Relaxed point defects in AgSbSe (Pnma)

Each is one defect in a periodic cell, named by the atoms that it adds and removes. Nearby atoms may have rearranged, and its site needn't be the most stable one. Unless it was free, the lattice is the bulk crystal's, which may come from another functional.

One Ag vacancy (Ag15Sb16Se16, charge -1), relaxed in r2SCAN+rVV10:
47
Lattice="0 8.5897 -6.3514 0 -8.5897 -6.3514 -12.7042 0 0" pbc="T T T"
Sb -6.252 1.072 -11.702
Se -2.042 1.068 -11.492
Se -8.682 1.069 -10.866
Sb -12.291 1.068 -10.625
Ag -4.19 -3.226 -9.881
Ag -4.172 1.083 -9.913
Ag -8.526 -0.983 -9.248
Ag -8.527 3.111 -9.236
Sb -0.157 -5.37 -8.558
Sb -0.132 -1.004 -8.643
Sb -0.128 3.147 -8.65
Se -4.194 -1.065 -8.358
Se -4.192 3.228 -8.358
Se -4.206 -5.36 -8.32
Se -10.525 -1.092 -7.506
Se -10.527 3.263 -7.501
Se -10.608 -5.58 -7.394
Sb -6.575 -5.381 -7.302
Sb -6.56 -1.068 -7.33
Sb -6.556 3.214 -7.327
Ag -2.141 -5.388 -6.68
Ag -2.102 -1.077 -6.746
Ag -2.097 3.212 -6.749
Ag -2.141 7.522 -6.68
Ag -10.539 -3.326 -6.087
Ag -10.538 5.503 -6.083
Ag -10.536 1.084 -6.01
Sb -6.194 -3.214 -5.391
Sb -6.182 1.073 -5.388
Sb -6.191 5.363 -5.391
Se -2.13 -3.208 -5.181
Se -2.168 1.07 -5.2
Se -2.125 5.343 -5.18
Se -8.541 -3.228 -4.326
Se -8.518 1.059 -4.309
Se -8.538 5.355 -4.33
Sb -12.475 -3.218 -4.136
Sb -12.529 1.071 -4.135
Sb -12.472 5.369 -4.131
Ag -4.193 -3.2 -3.53
Ag -4.195 1.083 -3.509
Ag -8.638 3.226 -2.76
Ag -8.652 -1.109 -2.747
Sb -0.159 -1.075 -2.209
Se -4.204 -1.066 -1.97
Sb -6.574 -1.061 -0.952
Se -10.616 -0.835 -1.037

One Sb vacancy (Ag16Sb15Se16, charge +1), loosely relaxed in r2SCAN+rVV10:
47
Lattice="0 8.5897 -6.3514 0 -8.5897 -6.3514 -12.7042 0 0" pbc="T T T"
Sb -6.011 1.084 -11.792
Se -8.379 1.09 -10.748
Se -0.946 1.03 -10.555
Ag -3.678 1.076 -10.176
Ag -4.151 -3.311 -9.858
Ag -8.564 -1.131 -9.297
Ag -8.568 3.306 -9.289
Sb -0.441 -1.048 -8.626
Sb -0.41 3.182 -8.614
Sb -0.338 -5.46 -8.483
Se -4.263 -1.027 -8.495
Se -4.255 3.184 -8.503
Se -3.998 -5.42 -8.233
Se -10.739 -0.928 -7.774
Se -10.727 3.137 -7.726
Se -10.661 -5.227 -7.514
Sb -6.589 -1.037 -7.379
Sb -6.576 3.198 -7.384
Sb -6.423 -5.342 -7.336
Ag -2.381 -1.222 -6.629
Ag -2.365 3.296 -6.636
Ag -9.943 -7.514 -6.506
Ag -2.221 -6.06 -6.237
Ag -2.203 8.173 -6.213
Ag -10.693 -2.986 -6.087
Ag -10.603 1.087 -6.064
Ag -10.663 5.196 -6.023
Sb -6.195 -3.149 -5.412
Sb -6.219 1.082 -5.406
Sb -6.165 5.311 -5.419
Se -2.221 -3.472 -5.305
Se -2.185 1.044 -5.25
Se -2.205 5.557 -5.33
Se -8.592 -3.128 -4.462
Se -8.578 1.081 -4.367
Se -8.549 5.29 -4.439
Sb -12.657 -3.208 -4.105
Sb -12.562 1.055 -4.119
Sb -12.66 5.328 -4.095
Ag -4.178 -3.108 -3.503
Ag -4.212 1.076 -3.524
Ag -8.511 -1.049 -2.773
Ag -8.538 3.202 -2.757
Sb -0.321 -1.022 -2.127
Se -3.982 -1.008 -1.861
Se -10.638 -1.213 -1.175
Sb -6.415 -1.085 -0.983

One Sb vacancy (Ag16Sb15Se16, charge -1), relaxed in r2SCAN+rVV10:
47
Lattice="0 8.5897 -6.3514 0 -8.5897 -6.3514 -12.7042 0 0" pbc="T T T"
Sb -6.148 1.077 -11.71
Se -1.759 0.96 -11.125
Se -8.55 1.078 -10.766
Sb -12.636 -2.962 -10.401
Ag -4.12 -3.278 -9.886
Ag -4.064 1.023 -9.917
Ag -8.601 -1.067 -9.19
Ag -8.619 3.222 -9.185
Sb -0.272 -0.431 -8.828
Sb -0.149 2.738 -8.658
Sb -0.268 -5.26 -8.558
Se -4.18 3.219 -8.382
Se -4.105 -5.391 -8.265
Se -4.214 -1.121 -8.338
Se -10.595 -5.182 -7.557
Se -10.689 -0.994 -7.615
Se -10.604 3.224 -7.463
Sb -6.546 3.218 -7.367
Sb -6.494 -5.372 -7.294
Sb -6.581 -1.084 -7.333
Ag -2.021 -1.044 -6.806
Ag -2.05 3.154 -6.757
Ag -2.209 7.769 -6.555
Ag -10.06 -7.475 -6.548
Ag -2.087 -5.706 -6.479
Ag -10.731 -3.041 -5.984
Ag -10.577 1.048 -5.988
Ag -10.698 5.313 -5.889
Sb -6.221 -3.197 -5.371
Sb -6.19 1.076 -5.418
Sb -6.167 5.326 -5.387
Se -2.125 -3.274 -5.297
Se -2.167 5.379 -5.299
Se -2.182 1.042 -5.133
Se -8.605 -3.22 -4.385
Se -8.531 5.369 -4.37
Se -8.519 1.062 -4.321
Sb -12.549 1.076 -4.07
Sb -12.585 -3.437 -4.043
Ag -4.128 -3.217 -3.593
Ag -4.244 1.098 -3.495
Ag -8.512 -1.104 -2.801
Ag -8.497 3.232 -2.812
Sb -0.27 -1.159 -2.186
Se -4.157 -1.085 -2.004
Se -10.598 -1.196 -1.173
Sb -6.5 -1.086 -0.94

One Sb vacancy (Ag16Sb15Se16, charge -3), loosely relaxed in r2SCAN+rVV10:
47
Lattice="0 8.5897 -6.3514 0 -8.5897 -6.3514 -12.7042 0 0" pbc="T T T"
Sb -6.152 1.079 -11.697
Se -2.002 1.149 -11.533
Se -8.585 1.073 -10.813
Ag -4.049 1.111 -9.954
Ag -4.157 -3.157 -9.909
Sb -12.669 1.829 -9.835
Ag -8.569 -1.049 -9.232
Ag -8.556 3.189 -9.197
Sb -0.017 -0.898 -8.752
Sb -0.174 -5.358 -8.646
Se -4.209 -5.347 -8.397
Se -4.152 -1.018 -8.348
Se -4.102 3.229 -8.319
Se -10.697 3.148 -7.767
Se -10.585 -5.373 -7.489
Se -10.499 -1.119 -7.45
Sb -6.537 -1.084 -7.357
Sb -6.517 3.227 -7.383
Sb -6.535 -5.359 -7.274
Ag -1.932 -1.149 -6.914
Ag -2.145 -5.337 -6.72
Ag -1.996 7.676 -6.745
Ag -10.597 5.226 -6.253
Ag -2.596 3.201 -6.197
Ag -10.515 1.205 -6.088
Ag -10.783 -3.22 -5.846
Ag -11.006 -7.268 -5.568
Sb -6.166 -3.181 -5.355
Sb -6.185 1.07 -5.418
Sb -6.183 5.366 -5.412
Se -2.086 -3.159 -5.234
Se -2.101 0.905 -5.183
Se -2.07 5.499 -5.188
Se -8.552 -3.199 -4.367
Se -8.56 5.347 -4.418
Se -8.514 1.05 -4.318
Sb -12.394 5.396 -4.153
Sb -12.441 1.001 -4.126
Sb -12.589 -3.625 -3.898
Ag -4.091 -3.216 -3.566
Ag -4.177 1.038 -3.538
Ag -8.537 3.24 -2.802
Ag -8.645 -1.107 -2.708
Sb -0.12 -1.222 -2.3
Se -4.145 -1.095 -1.962
Sb -6.523 -1.039 -0.955
Se -10.629 -0.909 -0.98

One Sb vacancy (Ag16Sb15Se16, charge -2, atomic moments summing to 0.6 μB), relaxed in r2SCAN+rVV10:
47
Lattice="0 8.5897 -6.3514 0 -8.5897 -6.3514 -12.7042 0 0" pbc="T T T"
Sb -6.171 1.067 -11.686
Se -1.876 0.985 -11.205
Se -8.587 1.067 -10.764
Sb -12.649 -3.002 -10.374
Ag -4.128 -3.239 -9.873
Ag -4.103 1.048 -9.899
Ag -8.628 -1.053 -9.152
Ag -8.627 3.19 -9.161
Sb -0.184 -0.47 -8.899
Sb -0.104 2.741 -8.793
Sb -0.289 -5.28 -8.558
Se -4.132 -5.382 -8.287
Se -4.188 -1.097 -8.306
Se -4.163 3.214 -8.327
Se -10.614 -5.187 -7.545
Se -10.675 -1.031 -7.542
Se -10.614 3.241 -7.462
Sb -6.55 3.216 -7.355
Sb -6.508 -5.38 -7.288
Sb -6.573 -1.09 -7.334
Ag -1.917 -1.043 -6.882
Ag -1.928 3.168 -6.837
Ag -10.083 -7.483 -6.555
Ag -2.203 7.711 -6.581
Ag -2.108 -5.634 -6.495
Ag -10.572 1.068 -5.983
Ag -10.717 -3.073 -5.919
Ag -10.715 5.303 -5.853
Sb -6.197 -3.204 -5.369
Sb -6.183 1.071 -5.41
Sb -6.169 5.33 -5.378
Se -2.134 -3.214 -5.289
Se -2.174 5.337 -5.29
Se -2.154 1.05 -5.177
Se -8.572 -3.246 -4.364
Se -8.534 5.387 -4.356
Se -8.515 1.065 -4.309
Sb -12.545 1.088 -4.063
Sb -12.6 -3.388 -4.022
Ag -4.125 -3.251 -3.568
Ag -4.201 1.094 -3.52
Ag -8.539 -1.115 -2.793
Ag -8.515 3.245 -2.801
Sb -0.284 -1.127 -2.204
Se -4.184 -1.085 -2.009
Se -10.62 -1.206 -1.162
Sb -6.524 -1.087 -0.937

One interstitial Ag atom (Ag17Sb16Se16, charge -1), loosely relaxed in r2SCAN+rVV10:
49
Lattice="0 8.5897 -6.3514 0 -8.5897 -6.3514 -12.7042 0 0" pbc="T T T"
Se -2.222 1.127 -11.068
Ag -7.141 1.943 -10.757
Sb -12.282 1.093 -10.578
Sb -12.557 -3.11 -10.397
Se -9.451 1.031 -10.173
Ag -3.981 -2.862 -10.076
Ag -4.63 1.18 -9.843
Ag -8.533 -1.113 -9.034
Ag -8.737 3.236 -8.834
Sb -0.258 -5.366 -8.568
Se -4.056 -5.095 -8.647
Sb -0.234 3.128 -8.584
Sb -0.176 -0.92 -8.536
Se -4.183 -0.938 -8.316
Se -4.199 3.201 -8.219
Se -10.551 -5.227 -7.64
Sb -6.418 -5.301 -7.543
Se -10.618 -1.166 -7.36
Sb -6.516 -1.061 -7.26
Sb -6.553 3.266 -7.201
Se -10.769 3.433 -7.248
Ag -2.333 -5.817 -6.731
Ag -2.153 -1.097 -6.636
Ag -2.117 3.299 -6.577
Ag -10.099 -7.443 -6.368
Sb -5.3 -7.508 -6.134
Ag -10.528 1.105 -6.084
Ag -10.585 5.698 -5.858
Ag -10.612 -3.302 -5.844
Sb -6.093 -3.317 -5.482
Se -2.074 -3.387 -5.372
Sb -6.121 5.48 -5.406
Se -2.017 5.643 -5.42
Sb -6.144 1.085 -5.334
Se -2.15 1.091 -5.168
Se -8.438 -3.479 -4.399
Se -8.47 5.471 -4.356
Se -8.524 1.024 -4.35
Sb -12.5 1.098 -4.138
Sb -12.592 -3.228 -4.039
Ag -4.064 -3.507 -3.686
Ag -4.137 1.083 -3.385
Ag -8.499 -1.259 -3.018
Ag -8.513 3.251 -2.947
Se -4.194 -1.291 -2.232
Sb -0.284 -0.989 -2.194
Se -10.543 -1.061 -1.342
Sb -6.549 -1.136 -1.102
Ag -2.387 -0.503 -0.402

One interstitial Ag atom (Ag17Sb16Se16, charge -3), loosely relaxed in r2SCAN+rVV10:
49
Lattice="0 8.5897 -6.3514 0 -8.5897 -6.3514 -12.7042 0 0" pbc="T T T"
Se -2.353 1.013 -11.352
Se -8.661 1.327 -10.99
Sb -12.517 1.049 -10.639
Sb -6.404 0.083 -10.29
Ag -9.321 -1.019 -10.076
Ag -4.162 -3.176 -9.997
Ag -3.853 0.824 -9.113
Ag -8.329 3.11 -9.093
Sb -0.079 3.238 -8.713
Se -4.092 -5.385 -8.563
Sb -0.073 -1.017 -8.627
Sb -0.219 -5.336 -8.515
Se -4.099 3.322 -8.24
Se -4.334 -1.444 -8.005
Se -10.476 -5.278 -7.655
Se -10.35 -1.014 -7.587
Sb -6.95 -0.795 -7.535
Se -10.5 3.24 -7.545
Sb -6.487 3.405 -7.167
Sb -6.268 -5.721 -7.123
Ag -2.313 7.717 -6.872
Ag -2.049 -1.035 -6.746
Ag -1.936 3.37 -6.716
Ag -2.379 -5.49 -6.59
Ag -10.678 -7.572 -6.358
Ag -10.373 -3.165 -6.046
Ag -10.414 1.102 -5.993
Ag -10.516 5.441 -6.026
Sb -6.227 -3.148 -5.702
Sb -6.137 1.067 -5.496
Sb -6.154 5.782 -5.459
Se -2.022 1.148 -5.28
Se -2.115 5.537 -5.278
Se -2.141 -3.228 -5.221
Ag -5.138 -6.051 -4.613
Se -8.467 5.197 -4.391
Se -8.426 -3.345 -4.333
Se -8.41 1.053 -4.297
Sb -12.464 -3.147 -4.25
Sb -12.435 1.131 -4.114
Sb -12.507 5.376 -4.144
Ag -4.38 -3.416 -3.758
Ag -4.092 1.008 -3.638
Ag -8.175 -1.223 -2.84
Ag -8.168 3.162 -2.665
Se -4.235 -1.208 -2.253
Sb -0.182 -1.072 -2.253
Se -10.433 -1.159 -1.399
Sb -6.403 -0.603 -0.94

One interstitial Ag atom (Ag17Sb16Se16, charge -2, atomic moments summing to 0.5 μB), relaxed in r2SCAN+rVV10:
49
Lattice="0 8.5897 -6.3514 0 -8.5897 -6.3514 -12.7042 0 0" pbc="T T T"
Se -2.106 1.043 -11.557
Se -8.933 1.088 -10.728
Sb -12.381 1.024 -10.611
Sb -6.425 0.209 -10.463
Ag -4.254 -3.132 -9.949
Ag -3.829 1.083 -9.615
Ag -9.23 -1.217 -9.493
Ag -8.246 3.174 -9.25
Sb -0.137 -5.336 -8.589
Sb -0.259 -1.045 -8.605
Sb -0.041 3.155 -8.628
Se -4.123 -5.332 -8.496
Se -4.169 -1.14 -8.226
Se -4.034 3.339 -8.219
Se -10.396 -5.245 -7.746
Sb -6.74 -0.797 -7.689
Se -10.396 3.23 -7.593
Se -10.699 -1.088 -7.37
Sb -6.347 -5.722 -7.2
Sb -6.448 3.342 -7.23
Ag -2.244 7.558 -6.852
Ag -2.175 -5.423 -6.762
Ag -2.143 -1.204 -6.557
Ag -1.914 3.274 -6.645
Ag -10.545 -7.494 -6.476
Ag -10.442 -3.321 -5.958
Ag -10.412 1.156 -5.987
Ag -10.545 5.364 -6.049
Sb -6.131 -3.184 -5.735
Sb -6.071 1.033 -5.532
Sb -6.164 5.657 -5.507
Se -2.013 1.063 -5.24
Se -2.161 5.451 -5.221
Se -2.18 -3.357 -5.101
Ag -5.711 -5.716 -4.407
Se -8.373 -3.241 -4.404
Se -8.364 1.056 -4.37
Se -8.489 5.258 -4.419
Sb -12.484 -3.265 -4.18
Sb -12.518 5.399 -4.166
Sb -12.407 1.083 -4.121
Ag -4.414 -3.3 -3.624
Ag -4.088 1.092 -3.602
Ag -8.24 -1.129 -2.853
Ag -8.134 3.206 -2.81
Sb -0.157 -1.117 -2.274
Se -4.261 -1.086 -2.158
Se -10.454 -1.177 -1.353
Sb -6.474 -0.609 -0.873

One interstitial Sb atom (Ag16Sb17Se16, charge +1), loosely relaxed in r2SCAN+rVV10:
49
Lattice="0 8.5897 -6.3514 0 -8.5897 -6.3514 -12.7042 0 0" pbc="T T T"
Sb -5.961 1.192 -11.694
Se -9.346 -0.815 -11.455
Se -2.117 1.087 -11.501
Sb -12.425 1.148 -10.568
Sb -8.5 1.476 -10.487
Ag -4.07 -3.136 -9.878
Ag -4.043 1.156 -9.725
Ag -8.342 -1.122 -9.121
Ag -8.617 3.747 -8.814
Sb -0.247 -5.348 -8.589
Sb -0.112 -1.008 -8.644
Sb -0.275 3.213 -8.606
Se -4.108 -5.303 -8.427
Se -4.098 -1.035 -8.34
Se -4.186 3.339 -8.346
Se -10.579 -5.239 -7.562
Se -10.498 -1.075 -7.538
Se -10.701 3.217 -7.409
Sb -6.4 -5.34 -7.291
Sb -6.422 -1.012 -7.28
Sb -6.483 3.307 -7.226
Ag -2.178 -5.384 -6.657
Ag -2.032 -1.05 -6.722
Ag -2.176 3.242 -6.662
Ag -2.245 7.567 -6.678
Ag -10.349 -7.436 -6.355
Ag -10.655 -3.141 -5.965
Ag -10.586 1.007 -5.988
Ag -10.45 5.398 -6.043
Sb -6.106 -3.176 -5.389
Sb -6.116 1.123 -5.355
Sb -6.111 5.413 -5.3
Se -2.223 -3.196 -5.227
Se -2.225 1.085 -5.203
Se -2.081 5.412 -5.213
Se -8.511 -3.201 -4.449
Se -8.5 1.011 -4.406
Sb -12.586 1.094 -4.162
Se -8.413 5.077 -4.174
Sb -12.611 -3.195 -4.126
Sb -12.46 5.377 -4.131
Ag -4.173 -3.088 -3.483
Ag -4.175 1.051 -3.433
Ag -8.406 -1.105 -2.864
Ag -8.446 2.915 -2.656
Sb -0.387 -1.04 -2.305
Se -4.334 -1.04 -1.902
Se -10.662 -1.097 -1.467
Sb -6.687 -0.981 -0.765

One interstitial Sb atom (Ag16Sb17Se16, charge +3), loosely relaxed in r2SCAN+rVV10:
49
Lattice="0 8.5897 -6.3514 0 -8.5897 -6.3514 -12.7042 0 0" pbc="T T T"
Sb -6.307 0.888 -11.73
Se -2.105 1.011 -11.569
Se -8.589 1.026 -10.619
Sb -12.45 1.086 -10.463
Ag -4.205 -3.283 -9.894
Ag -4.231 0.901 -9.789
Ag -8.584 -1.208 -9.27
Ag -8.535 3.2 -9.174
Sb -0.017 -5.374 -8.715
Sb -0.168 -1.097 -8.596
Sb -0.176 3.2 -8.54
Se -4.25 -5.391 -8.331
Se -4.241 -1.193 -8.325
Se -4.087 3.198 -8.317
Se -10.484 -5.378 -7.486
Se -10.538 -1.083 -7.543
Se -10.543 3.207 -7.512
Sb -6.631 -1.02 -7.377
Sb -6.525 3.187 -7.368
Sb -6.621 -5.414 -7.25
Ag -1.977 -5.294 -6.932
Ag -2.166 -0.929 -6.777
Ag -2.18 7.385 -6.736
Ag -2.027 3.188 -6.564
Ag -10.489 5.387 -6.079
Ag -10.531 -7.543 -6.028
Ag -10.594 -3.206 -6.042
Ag -10.479 1.047 -6.043
Sb -6.324 -3.109 -5.41
Sb -6.126 1.072 -5.443
Sb -6.142 5.297 -5.429
Se -2.115 -3.141 -5.198
Se -2.166 1.037 -5.114
Se -2.142 5.357 -5.138
Sb -3.979 -5.379 -5.017
Se -8.465 1.073 -4.389
Se -8.493 5.268 -4.401
Se -8.614 -3.259 -4.323
Sb -12.461 1.004 -4.191
Sb -12.443 5.418 -4.202
Sb -12.467 -3.231 -4.078
Ag -4.231 1.073 -3.506
Ag -4.294 -3.099 -3.443
Ag -8.572 -1.065 -2.922
Ag -8.527 3.172 -2.853
Sb -0.181 -1.047 -2.209
Se -4.252 -1.024 -1.958
Se -10.534 -1.062 -1.2
Sb -6.64 -1.194 -1.001

One interstitial Sb atom (Ag16Sb17Se16, charge -1), loosely relaxed in r2SCAN+rVV10:
49
Lattice="0 8.5897 -6.3514 0 -8.5897 -6.3514 -12.7042 0 0" pbc="T T T"
Sb -6.181 1.146 -11.677
Se -2.152 0.955 -11.264
Se -8.515 1.03 -10.618
Sb -12.437 0.955 -10.317
Ag -4.112 -3.386 -9.885
Ag -4.266 1.04 -9.715
Ag -8.569 3.221 -9.194
Ag -8.399 -1.103 -9.139
Sb -0.236 -1.269 -8.506
Sb -0.197 3.209 -8.514
Se -4.238 -1.205 -8.378
Se -4.229 3.247 -8.315
Se -4.18 -5.335 -8.135
Se -10.523 -1.128 -7.617
Se -10.553 3.231 -7.47
Se -9.594 -5.351 -7.27
Sb -6.677 -5.359 -7.313
Sb -6.587 3.221 -7.304
Sb -6.519 -1.123 -7.219
Ag -2.238 -1.274 -6.714
Ag -2.216 7.673 -6.71
Sb -12.268 -5.353 -6.597
Ag -2.19 3.195 -6.631
Ag -2.502 -5.391 -6.156
Ag -10.536 0.996 -6.124
Ag -10.567 5.464 -6.114
Ag -10.57 -7.538 -6.026
Ag -10.551 -3.16 -6.04
Sb -6.1 1.092 -5.403
Sb -6.108 5.357 -5.409
Sb -6.186 -3.274 -5.312
Se -2.2 0.938 -5.313
Se -2.194 5.464 -5.318
Se -2.158 -3.138 -4.911
Se -8.491 0.954 -4.468
Se -8.497 5.491 -4.481
Se -8.519 -3.164 -4.253
Sb -12.518 1.013 -4.27
Sb -12.528 5.384 -4.247
Sb -12.436 -3.131 -3.978
Ag -4.098 1.299 -3.521
Ag -4.266 -3.125 -3.356
Ag -8.499 3.227 -3.269
Ag -8.413 -1.034 -2.762
Sb -0.806 3.183 -2.726
Sb -0.233 -0.914 -2.168
Se -4.224 -0.891 -2.015
Se -10.533 -0.991 -1.24
Sb -6.508 -1.014 -0.869

One interstitial Sb atom (Ag16Sb17Se16, charge +2, atomic moments summing to 0.5 μB), loosely relaxed in r2SCAN+rVV10:
49
Lattice="0 8.5897 -6.3514 0 -8.5897 -6.3514 -12.7042 0 0" pbc="T T T"
Sb -6.235 0.962 -11.73
Se -2.089 0.873 -11.622
Se -8.552 1.053 -10.651
Sb -12.452 1.069 -10.51
Ag -4.244 -3.32 -9.902
Ag -4.2 0.813 -9.737
Ag -8.554 -1.141 -9.249
Ag -8.564 3.201 -9.176
Sb -0.05 -5.372 -8.679
Sb -0.157 -1.096 -8.642
Sb -0.256 3.21 -8.633
Se -4.202 -5.391 -8.317
Se -4.241 -1.256 -8.283
Se -4.235 3.193 -8.236
Se -10.545 -1.084 -7.554
Se -10.625 3.209 -7.579
Se -10.468 -5.374 -7.545
Sb -6.57 -5.412 -7.282
Sb -6.63 -1.08 -7.328
Sb -6.658 3.183 -7.27
Ag -1.985 -5.333 -6.851
Ag -2.126 -0.853 -6.821
Ag -2.141 7.281 -6.795
Ag -2.07 3.185 -6.654
Ag -10.532 -3.225 -6.072
Ag -10.535 1.072 -6.085
Ag -10.521 5.356 -6.098
Ag -10.504 -7.506 -6.046
Sb -6.241 -3.194 -5.39
Sb -6.205 1.045 -5.402
Sb -6.2 5.332 -5.409
Se -2.066 -3.026 -5.273
Se -2.19 1.081 -5.125
Se -2.174 5.308 -5.141
Sb -3.7 -5.391 -4.682
Se -8.557 1.044 -4.379
Se -8.55 5.315 -4.381
Se -8.568 -3.27 -4.336
Sb -12.492 1.047 -4.201
Sb -12.479 5.376 -4.215
Sb -12.447 -3.207 -4.135
Ag -4.263 1.12 -3.532
Ag -4.209 -3.005 -3.406
Ag -8.572 -1.102 -2.905
Ag -8.461 3.179 -2.879
Sb -0.159 -1.054 -2.252
Se -4.244 -0.953 -1.932
Se -10.539 -1.061 -1.184
Sb -6.638 -1.139 -0.985

One interstitial Se atom (Ag16Sb16Se17, charge +2), relaxed in r2SCAN+rVV10:
49
Lattice="0 8.5897 -6.3514 0 -8.5897 -6.3514 -12.7042 0 0" pbc="T T T"
Sb -6.108 1.057 -11.702
Se -2.134 1.057 -11.567
Se -8.457 0.823 -10.581
Sb -12.489 1.006 -10.542
Ag -4.116 1.078 -9.853
Ag -4.177 -3.268 -9.805
Ag -8.396 3.228 -9.162
Ag -8.539 -1.353 -9.012
Sb -0.128 3.205 -8.669
Sb -0.356 -5.382 -8.611
Sb -0.269 -1.081 -8.593
Se -4.155 -1.078 -8.378
Se -4.143 3.237 -8.389
Se -4.343 -5.357 -8.255
Se -10.585 -5.39 -7.818
Se -10.514 3.22 -7.553
Se -10.627 -1.012 -7.514
Sb -6.474 -1.04 -7.3
Sb -6.453 3.246 -7.294
Sb -6.688 -5.35 -7.173
Ag -2.079 3.213 -6.772
Ag -2.259 -5.371 -6.671
Ag -2.186 -1.042 -6.643
Ag -2.164 7.465 -6.643
Ag -10.469 -7.562 -6.193
Ag -10.482 -3.195 -6.207
Ag -10.633 1.14 -5.994
Ag -10.611 5.292 -5.977
Sb -6.119 1.1 -5.396
Sb -6.107 5.384 -5.384
Sb -6.111 -3.152 -5.35
Se -2.144 -3.216 -5.207
Se -2.22 1.118 -5.192
Se -2.214 5.306 -5.191
Se -9.524 -5.362 -5.142
Se -8.515 1.054 -4.446
Se -8.5 5.355 -4.425
Sb -12.492 -3.182 -4.193
Se -8.46 -2.961 -4.235
Sb -12.588 1.076 -4.133
Sb -12.582 5.344 -4.131
Ag -4.118 -3.179 -3.48
Ag -4.188 1.146 -3.462
Ag -8.356 3.192 -2.963
Ag -8.532 -0.792 -2.649
Sb -0.26 -1.094 -2.24
Se -4.15 -1.027 -2.008
Se -10.62 -1.155 -1.16
Sb -6.469 -1.065 -0.929

One interstitial Se atom (Ag16Sb16Se17, charge -2), loosely relaxed in r2SCAN+rVV10:
49
Lattice="0 8.5897 -6.3514 0 -8.5897 -6.3514 -12.7042 0 0" pbc="T T T"
Se -2.172 1.117 -11.573
Sb -6.318 1.39 -11.55
Se -8.597 0.169 -11.049
Sb -12.525 1.069 -10.526
Ag -4.178 -3.058 -10.027
Ag -4.176 1.213 -9.883
Ag -8.947 1.772 -8.96
Ag -8.503 -1.202 -8.842
Sb -0.26 -1.134 -8.67
Sb -0.101 -5.369 -8.602
Se -3.976 -5.261 -8.591
Sb -0.258 3.161 -8.574
Se -4.096 -0.958 -8.476
Se -4.329 3.312 -8.315
Se -10.453 -5.384 -7.548
Se -10.721 -1.346 -7.463
Se -10.612 3.148 -7.491
Sb -6.219 -5.249 -7.317
Sb -6.738 3.227 -7.333
Sb -6.396 -1.103 -7.206
Ag -2.117 -5.35 -6.771
Ag -2.184 -1.188 -6.717
Ag -2.266 3.138 -6.703
Ag -2.145 7.552 -6.725
Ag -10.627 -7.544 -6.132
Ag -10.426 0.87 -6.127
Ag -10.394 5.389 -6.036
Ag -10.278 -3.548 -5.674
Sb -6.224 5.389 -5.452
Sb -6.147 1.181 -5.438
Se -2.103 5.354 -5.289
Se -2.179 -3.277 -5.151
Sb -6.226 -3.235 -5.215
Se -2.056 0.988 -5.224
Se -8.425 -1.893 -4.934
Se -7.958 -5.148 -4.461
Se -8.493 1.415 -4.41
Se -8.489 5.31 -4.267
Sb -12.409 1.051 -4.166
Sb -12.464 5.348 -4.227
Sb -12.514 -3.294 -4.135
Ag -4.144 1.106 -3.616
Ag -4.175 -3.096 -3.422
Ag -8.354 -0.64 -2.654
Ag -8.269 3.294 -2.627
Sb -0.205 -1.101 -2.291
Se -4.193 -0.946 -1.981
Se -10.554 -1.132 -1.279
Sb -6.496 -0.848 -0.768

One interstitial Se atom (Ag16Sb16Se17, charge +1, atomic moments summing to 0.7 μB), loosely relaxed in r2SCAN+rVV10:
49
Lattice="0 8.5897 -6.3514 0 -8.5897 -6.3514 -12.7042 0 0" pbc="T T T"
Sb -6.142 1.036 -11.701
Se -2.096 1.117 -11.611
Se -8.492 0.627 -10.698
Sb -12.478 1.082 -10.526
Ag -4.094 1.134 -9.938
Ag -4.194 -3.284 -9.834
Ag -8.486 -1.462 -9.042
Ag -8.611 2.54 -8.826
Sb -0.337 -5.379 -8.697
Sb -0.243 -1.066 -8.629
Sb -0.229 3.208 -8.62
Se -4.053 -1.036 -8.492
Se -4.18 3.237 -8.406
Se -4.372 -5.345 -8.26
Se -10.664 -5.37 -7.739
Se -10.597 -1.051 -7.582
Sb -6.369 -1.016 -7.417
Se -10.663 3.215 -7.412
Sb -6.504 3.211 -7.314
Sb -6.725 -5.326 -7.11
Ag -2.231 -5.338 -6.763
Ag -2.158 -1.09 -6.683
Ag -2.177 3.191 -6.712
Ag -2.172 7.5 -6.648
Ag -10.664 -3.224 -6.188
Ag -10.428 -7.342 -6.036
Ag -10.598 1.028 -5.989
Ag -10.568 5.437 -6.027
Sb -5.99 -3.072 -5.454
Sb -6.087 1.082 -5.408
Sb -6.144 5.337 -5.39
Se -2.114 -3.237 -5.206
Se -2.247 1.055 -5.201
Se -2.216 5.336 -5.212
Se -9.052 -4.976 -4.823
Se -8.413 -2.625 -4.596
Se -8.482 1.034 -4.446
Se -8.515 5.204 -4.421
Sb -12.597 1.041 -4.173
Sb -12.569 5.372 -4.185
Sb -12.491 -3.197 -4.122
Ag -4.094 -3.175 -3.481
Ag -4.198 1.153 -3.436
Ag -8.459 3.104 -2.845
Ag -8.557 -0.82 -2.614
Sb -0.26 -1.068 -2.224
Se -4.163 -1.039 -2.004
Se -10.642 -0.991 -1.116
Sb -6.486 -1.079 -0.928
